Relaxed point defects in Mg11As4Se5 (R-3m)

Each is one defect in a periodic cell, named by the atoms that it adds and removes. Nearby atoms may have rearranged, and its site needn't be the most stable one. Unless it was free, the lattice is the bulk crystal's, which may come from another functional.

One Se vacancy (As28Mg77Se34), relaxed in r2SCAN:
139
Lattice="8.1603 -7.067 0 -6.1202 17.6675 0 2.0401 1.1778 29.1444" pbc="T T T"
Se 6.143 -3.507 0.002
Se 4.079 -0.003 0.021
Se 2.062 3.526 0.023
Se -0.002 7.073 0.013
Se -2.038 10.614 0.027
Se 2.014 10.606 0.024
Mg 4.075 -2.352 1.538
Mg 2.031 1.183 1.543
Mg 0.002 4.715 1.536
Mg 2.024 8.245 1.527
Mg 4.145 4.731 1.571
Mg -2.039 8.252 1.563
Mg -0.042 11.808 1.586
Se -2.033 13.097 3.031
Se 1.991 -1.165 3.065
Se 6.14 -1.091 3.145
Se 4.104 2.33 3.126
Se -0.002 2.375 3.079
Se 2.064 5.866 3.056
Se -0.022 9.404 3.124
Mg 6.095 -3.528 4.587
Mg 3.966 -0.039 4.557
Mg 2.053 3.533 4.61
Mg 0.115 7.028 4.569
Mg 2.015 10.617 4.61
Mg -4.044 14.116 4.584
Mg -2.038 10.031 5.005
Se 4.1 -2.302 6.146
Se 2.04 1.188 6.143
Se -0.015 4.745 6.139
Se 4.076 4.731 6.133
Se 2.048 8.246 6.133
Se 0.001 11.806 6.141
Mg -0.032 9.422 7.649
Mg 6.127 -1.281 7.736
Mg -0.016 2.337 7.686
Mg 4.107 2.363 7.664
Mg 2.058 5.875 7.667
Mg -2.044 12.942 7.673
Mg -4.087 16.488 7.683
As 4.103 0.003 9.221
As -0.02 7.064 9.216
As 6.116 -3.554 9.286
As 2.038 3.527 9.263
As -2.042 10.597 9.253
As 2.043 10.59 9.265
As -4.077 14.134 9.264
Mg 4.077 -2.349 10.177
Mg 2.053 1.169 10.16
Mg 6.124 1.182 10.174
Mg 0.003 4.712 10.173
Mg 4.078 4.709 10.172
Mg 2.025 8.23 10.158
Mg 0.001 11.757 10.181
Mg 6.118 -3.54 12.071
Mg 4.089 0.004 12.063
Mg 2.039 3.528 12.058
Mg -0.009 7.065 12.062
Mg 4.078 7.067 12.059
Mg -2.044 10.606 12.069
Mg 2.049 10.593 12.056
As 2.046 1.173 12.972
As 6.121 1.182 12.976
As -0.001 4.712 12.973
As 4.075 4.713 12.979
As 2.033 8.238 12.969
As 0.006 11.771 12.978
As -2.042 15.316 12.974
Mg 8.162 -4.714 14.568
Mg 6.12 -1.177 14.569
Mg 4.076 2.357 14.569
Mg 2.038 5.891 14.565
Mg 0.004 9.423 14.566
Mg -2.042 12.954 14.569
Mg -4.079 16.491 14.566
As 6.12 -3.532 16.154
As 4.081 0.003 16.157
As 2.038 3.534 16.156
As 0 7.069 16.157
As 4.08 7.069 16.155
As -2.041 10.602 16.157
As 2.041 10.602 16.156
Mg 2.04 1.179 17.073
Mg 6.12 1.181 17.072
Mg -0.001 4.714 17.071
Mg 4.078 4.714 17.07
Mg 2.04 8.247 17.071
Mg 0 11.78 17.07
Mg -2.04 15.314 17.071
Mg 4.081 0.003 18.962
Mg 2.039 3.536 18.962
Mg 0 7.07 18.962
Mg 4.08 7.07 18.961
Mg -2.041 10.604 18.961
Mg 2.04 10.603 18.962
Mg 0 14.136 18.961
As 8.159 -2.353 19.874
As 2.04 1.18 19.875
As 6.12 1.181 19.874
As 4.079 4.714 19.873
As 2.04 8.248 19.873
As -0.001 11.781 19.873
As -2.04 15.315 19.872
Mg 8.159 -4.707 21.459
Mg 6.12 -1.173 21.459
Mg 4.08 2.36 21.459
Mg 2.04 5.894 21.459
Mg -0.001 9.427 21.459
Mg 4.08 9.427 21.458
Mg -2.04 12.962 21.458
Se 4.081 0.006 23.006
Se 2.039 3.539 23.009
Se 6.118 3.537 23.008
Se 0.002 7.074 23.01
Se 4.082 7.074 23.005
Se 2.036 10.608 23.007
Se -0.001 14.14 23.005
Mg 8.16 -2.349 24.546
Mg 2.038 1.184 24.545
Mg 6.119 1.185 24.546
Mg 4.08 4.718 24.545
Mg 2.041 8.252 24.546
Mg -0.001 11.786 24.546
Mg -2.04 15.319 24.542
Se 6.122 -1.171 26.077
Se 4.076 2.357 26.087
Se 2.052 5.9 26.08
Se -0.003 9.433 26.09
Se 4.074 9.436 26.073
Se -2.037 12.959 26.078
Se 2.035 12.968 26.085
Mg 4.071 0.006 27.623
Mg 2.044 3.545 27.629
Mg 6.115 3.541 27.625
Mg -0.001 7.074 27.618
Mg 4.086 7.073 27.618
Mg 2.045 10.613 27.62
Mg -0.003 14.146 27.614
Se -2.061 15.32 29.128
